Relaxed structures from a DFT study of cyclo[CH2CH2CH2CH2CH] adsorbed on Ru/Si-terminated CsCl-type RuSi(110)

They can include metastable forms and reference structures, such as a clean host or a free molecule. Learned potentials proposed many of the starting structures, and made any amorphous part.

A slab (C5H9Ru32Si32), relaxed in rev-vdW-DF2 with the first 32 atoms held:
78
Lattice="10.1525 0 0 -3.3842 9.5719 0 0 0 25" pbc="T T F"
Ru 0.846 1.196 6
Si 3.384 1.196 6
Ru 5.922 1.196 6
Si 8.46 1.196 6
Si 0 3.59 6
Ru 2.538 3.59 6
Si 5.076 3.59 6
Ru 7.614 3.59 6
Ru -0.846 5.982 6
Si 1.692 5.982 6
Ru 4.23 5.982 6
Si 6.768 5.982 6
Si -1.692 8.375 6
Ru 0.846 8.375 6
Si 3.384 8.375 6
Ru 5.922 8.375 6
Si 0 0 8.072
Ru 2.538 0 8.072
Si 5.076 0 8.072
Ru 7.614 0 8.072
Ru -0.846 2.393 8.072
Si 1.692 2.393 8.072
Ru 4.23 2.393 8.072
Si 6.768 2.393 8.072
Si -1.692 4.786 8.072
Ru 0.846 4.786 8.072
Si 3.384 4.786 8.072
Ru 5.922 4.786 8.072
Ru -2.538 7.179 8.072
Si 0 7.179 8.072
Ru 2.538 7.179 8.072
Si 5.076 7.179 8.072
Ru 0.844 1.195 10.085
Ru 5.921 1.191 10.096
Ru 2.538 3.591 10.093
Ru 7.614 3.587 10.084
Ru -0.846 5.985 10.096
Ru 4.204 5.999 10.108
Ru 0.873 8.353 10.108
Ru 5.916 8.374 10.096
Si 3.382 1.201 10.181
Si 8.464 1.201 10.18
Si 0 3.589 10.176
Si 5.075 3.585 10.179
Si 1.688 5.973 10.209
Si 6.773 5.985 10.18
Si -1.696 8.375 10.181
Si 3.392 8.382 10.214
Ru 7.628 0.031 12.137
Ru -0.839 2.402 12.122
Ru 4.225 2.401 12.132
Ru 0.833 4.771 12.131
Ru 5.93 4.779 12.111
Ru 7.608 7.186 12.134
Ru -0.844 9.569 12.114
Si 5.063 0.017 12.222
Si 3.39 4.801 12.241
Si -0.011 7.179 12.241
Si 5.071 7.162 12.235
Si 0.011 0.012 12.277
Si 1.693 2.382 12.282
Si 6.776 2.407 12.275
Si 8.453 4.785 12.279
Ru 2.543 7.194 12.259
C 2.299 7.473 14.475
H 1.366 8.045 14.582
H 3.917 9.019 14.565
H 4.073 5.103 14.848
H 1.648 5.366 14.82
H 5.306 7.067 14.871
C 3.456 8.211 15.17
C 2.221 6.177 15.297
C 3.676 5.795 15.612
C 4.468 7.128 15.588
H 3.05 8.71 16.073
H 1.696 6.417 16.244
H 3.76 5.271 16.575
H 4.922 7.363 16.562

A slab (C5H9Ru32Si32), relaxed in rev-vdW-DF2 with the first 32 atoms held:
78
Lattice="10.1525 0 0 -3.3842 9.5719 0 0 0 25" pbc="T T F"
Ru 0.846 1.196 6
Si 3.384 1.196 6
Ru 5.922 1.196 6
Si 8.46 1.196 6
Si 0 3.59 6
Ru 2.538 3.59 6
Si 5.076 3.59 6
Ru 7.614 3.59 6
Ru -0.846 5.982 6
Si 1.692 5.982 6
Ru 4.23 5.982 6
Si 6.768 5.982 6
Si -1.692 8.375 6
Ru 0.846 8.375 6
Si 3.384 8.375 6
Ru 5.922 8.375 6
Si 0 0 8.072
Ru 2.538 0 8.072
Si 5.076 0 8.072
Ru 7.614 0 8.072
Ru -0.846 2.393 8.072
Si 1.692 2.393 8.072
Ru 4.23 2.393 8.072
Si 6.768 2.393 8.072
Si -1.692 4.786 8.072
Ru 0.846 4.786 8.072
Si 3.384 4.786 8.072
Ru 5.922 4.786 8.072
Ru -2.538 7.179 8.072
Si 0 7.179 8.072
Ru 2.538 7.179 8.072
Si 5.076 7.179 8.072
Ru 2.521 3.565 10.048
Ru 0.839 1.188 10.09
Ru 5.924 1.195 10.086
Ru 7.613 3.587 10.086
Ru -0.851 5.99 10.085
Ru 4.242 6.012 10.052
Ru 0.857 8.365 10.1
Ru 5.928 8.381 10.097
Si 3.382 1.2 10.177
Si 8.466 1.192 10.182
Si 0 3.586 10.173
Si 5.045 3.61 10.198
Si 1.722 5.958 10.205
Si 6.767 5.982 10.179
Si -1.7 8.381 10.187
Si 3.385 8.37 10.188
Ru 2.547 0.011 12.125
Ru 7.611 -0.001 12.127
Ru -0.842 2.397 12.125
Ru 4.219 2.406 12.125
Ru 0.841 4.773 12.121
Ru 5.902 4.791 12.124
Ru 7.607 7.174 12.132
Si 6.778 2.388 12.232
Ru 2.552 7.15 12.158
Si 5.049 7.134 12.24
Si -0.021 7.186 12.209
Si 0.006 0.006 12.262
Si 5.079 0.01 12.262
Si 1.731 2.451 12.282
Si 8.447 4.78 12.274
Si 3.351 4.732 12.919
H 2.374 7.28 14.34
C 3.303 4.717 14.871
H 1.137 5.233 14.88
H 5.398 5.456 14.901
H 3.314 3.643 15.122
H 4.533 7.665 15.203
C 2.07 5.438 15.436
C 2.484 6.904 15.4
C 4.485 5.469 15.524
C 3.975 6.914 15.786
H 1.853 7.573 16.003
H 4.751 4.977 16.474
H 1.902 5.121 16.483
H 4.098 7.181 16.846

A slab (C5H9Ru32Si32), relaxed in rev-vdW-DF2 with the first 32 atoms held:
78
Lattice="10.1525 0 0 -3.3842 9.5719 0 0 0 25" pbc="T T F"
Ru 0.846 1.196 6
Si 3.384 1.196 6
Ru 5.922 1.196 6
Si 8.46 1.196 6
Si 0 3.59 6
Ru 2.538 3.59 6
Si 5.076 3.59 6
Ru 7.614 3.59 6
Ru -0.846 5.982 6
Si 1.692 5.982 6
Ru 4.23 5.982 6
Si 6.768 5.982 6
Si -1.692 8.375 6
Ru 0.846 8.375 6
Si 3.384 8.375 6
Ru 5.922 8.375 6
Si 0 0 8.072
Ru 2.538 0 8.072
Si 5.076 0 8.072
Ru 7.614 0 8.072
Ru -0.846 2.393 8.072
Si 1.692 2.393 8.072
Ru 4.23 2.393 8.072
Si 6.768 2.393 8.072
Si -1.692 4.786 8.072
Ru 0.846 4.786 8.072
Si 3.384 4.786 8.072
Ru 5.922 4.786 8.072
Ru -2.538 7.179 8.072
Si 0 7.179 8.072
Ru 2.538 7.179 8.072
Si 5.076 7.179 8.072
Ru 0.841 1.196 10.093
Ru 5.924 1.197 10.085
Ru 2.539 3.591 10.085
Ru 7.607 3.598 10.102
Ru -0.872 6.001 10.108
Ru 4.239 5.979 10.098
Ru 0.845 8.373 10.092
Ru 5.955 8.354 10.113
Si 3.385 1.199 10.171
Si 8.462 1.199 10.181
Si 0 3.586 10.183
Si 5.073 3.586 10.183
Si 1.696 5.984 10.179
Si 6.763 5.972 10.213
Si -1.686 8.384 10.214
Si 3.381 8.376 10.182
Ru 2.551 0.028 12.126
Ru 7.617 0.004 12.115
Ru 4.227 2.384 12.118
Ru 9.299 2.394 12.134
Ru 0.852 4.789 12.114
Ru 2.537 7.175 12.131
Si 10.149 0.001 12.249
Si -1.681 4.785 12.227
Ru 5.904 4.776 12.154
Si 0.01 7.189 12.235
Si 5.075 7.191 12.22
Si 1.688 2.408 12.277
Si 6.761 2.378 12.264
Si 3.37 4.775 12.269
Ru -2.527 7.166 12.264
Si 1.703 9.57 12.28
H 5.999 4.976 14.341
C -2.434 7.242 14.517
H -0.547 6.041 14.704
H -2.123 8.281 14.686
H 5.492 7.367 14.785
H 8.13 4.151 14.896
C -1.482 6.269 15.241
C 6.397 6.922 15.228
C 6.369 5.4 15.321
C 7.841 4.995 15.546
H 5.672 5.009 16.078
H -1.178 6.746 16.193
H 6.468 7.327 16.26
H 8.01 4.655 16.579

A slab (C5H9Ru32Si32), relaxed in rev-vdW-DF2 with the first 32 atoms held:
78
Lattice="10.1525 0 0 -3.3842 9.5719 0 0 0 25" pbc="T T F"
Ru 0.846 1.196 6
Si 3.384 1.196 6
Ru 5.922 1.196 6
Si 8.46 1.196 6
Si 0 3.59 6
Ru 2.538 3.59 6
Si 5.076 3.59 6
Ru 7.614 3.59 6
Ru -0.846 5.982 6
Si 1.692 5.982 6
Ru 4.23 5.982 6
Si 6.768 5.982 6
Si -1.692 8.375 6
Ru 0.846 8.375 6
Si 3.384 8.375 6
Ru 5.922 8.375 6
Si 0 0 8.072
Ru 2.538 0 8.072
Si 5.076 0 8.072
Ru 7.614 0 8.072
Ru -0.846 2.393 8.072
Si 1.692 2.393 8.072
Ru 4.23 2.393 8.072
Si 6.768 2.393 8.072
Si -1.692 4.786 8.072
Ru 0.846 4.786 8.072
Si 3.384 4.786 8.072
Ru 5.922 4.786 8.072
Ru -2.538 7.179 8.072
Si 0 7.179 8.072
Ru 2.538 7.179 8.072
Si 5.076 7.179 8.072
Ru 0.854 1.188 10.096
Ru 5.927 1.202 10.093
Ru 2.531 3.595 10.091
Ru 7.612 3.578 10.093
Ru -0.872 5.962 10.051
Ru 4.233 5.977 10.084
Ru 0.858 8.401 10.054
Ru 5.929 8.374 10.091
Si 3.387 1.195 10.183
Si 8.455 1.202 10.187
Si -0.001 3.596 10.181
Si 5.082 3.585 10.178
Si 1.662 6.006 10.201
Si 6.767 5.979 10.177
Si -1.659 8.354 10.203
Si 3.386 8.376 10.174
Ru -0.831 2.398 12.129
Ru 4.226 2.398 12.121
Ru 0.82 4.822 12.131
Ru 5.926 4.779 12.123
Ru -2.537 7.176 12.134
Ru 2.539 7.191 12.124
Ru 4.227 9.567 12.127
Si 10.134 0.01 12.21
Si -1.668 4.818 12.243
Si 3.388 4.784 12.233
Ru -0.825 9.556 12.151
Si 1.692 2.423 12.26
Si 6.769 2.388 12.268
Si 5.078 7.174 12.268
Si 1.67 9.528 12.253
Si 0.076 7.224 12.9
H -2.303 7.083 14.343
H 2.585 0.271 14.382
C -0.132 7.222 14.844
H 1.388 8.84 15.019
H 0.366 6.305 15.193
C -1.638 7.253 15.233
C -0.686 9.482 15.443
C 0.463 8.482 15.502
H -2.857 9.088 15.467
C -1.912 8.652 15.828
H -1.902 6.438 15.925
H 2.846 0.818 16.047
H 0.714 8.271 16.558
H -1.982 8.589 16.926

A slab (C5H9Ru32Si32), relaxed in rev-vdW-DF2 with the first 32 atoms held:
78
Lattice="10.1525 0 0 -3.3842 9.5719 0 0 0 25" pbc="T T F"
Ru 0.846 1.196 6
Si 3.384 1.196 6
Ru 5.922 1.196 6
Si 8.46 1.196 6
Si 0 3.59 6
Ru 2.538 3.59 6
Si 5.076 3.59 6
Ru 7.614 3.59 6
Ru -0.846 5.982 6
Si 1.692 5.982 6
Ru 4.23 5.982 6
Si 6.768 5.982 6
Si -1.692 8.375 6
Ru 0.846 8.375 6
Si 3.384 8.375 6
Ru 5.922 8.375 6
Si 0 0 8.072
Ru 2.538 0 8.072
Si 5.076 0 8.072
Ru 7.614 0 8.072
Ru -0.846 2.393 8.072
Si 1.692 2.393 8.072
Ru 4.23 2.393 8.072
Si 6.768 2.393 8.072
Si -1.692 4.786 8.072
Ru 0.846 4.786 8.072
Si 3.384 4.786 8.072
Ru 5.922 4.786 8.072
Ru -2.538 7.179 8.072
Si 0 7.179 8.072
Ru 2.538 7.179 8.072
Si 5.076 7.179 8.072
Ru 0.829 1.173 10.049
Ru 5.907 1.205 10.101
Ru 2.561 3.611 10.051
Ru 7.611 3.592 10.085
Ru -0.847 5.98 10.087
Ru 4.233 5.99 10.097
Ru 0.855 8.374 10.085
Ru 5.916 8.367 10.09
Si 3.351 1.217 10.206
Si 8.463 1.196 10.176
Si 0.029 3.567 10.198
Si 5.07 3.589 10.188
Si 1.691 5.981 10.179
Si 6.762 5.986 10.182
Si -1.695 8.375 10.173
Si 3.391 8.371 10.187
Ru 7.62 0.012 12.124
Ru -0.836 2.386 12.123
Ru 0.857 4.769 12.124
Ru 5.923 4.783 12.127
Ru -2.536 7.184 12.125
Ru 2.535 7.172 12.132
Ru -0.858 9.562 12.123
Ru 4.193 2.4 12.159
Si 3.352 4.75 12.234
Si 8.452 4.793 12.23
Si 1.703 9.558 12.215
Si 0.041 0.056 12.283
Si 6.769 2.398 12.263
Si 0 7.163 12.275
Si 5.08 7.188 12.261
Si 1.634 2.319 12.917
H 4.34 2.387 14.37
H 1.494 4.521 14.841
H 2.898 0.492 14.947
C 1.608 2.302 14.869
H 0.605 1.913 15.112
H 3.863 4.561 15.151
C 3.935 2.383 15.423
C 2.732 1.448 15.474
C 1.848 3.697 15.488
C 3.377 3.78 15.758
H 4.782 2.071 16.052
H 1.284 3.782 16.432
H 2.487 1.208 16.525
H 3.571 4.033 16.81
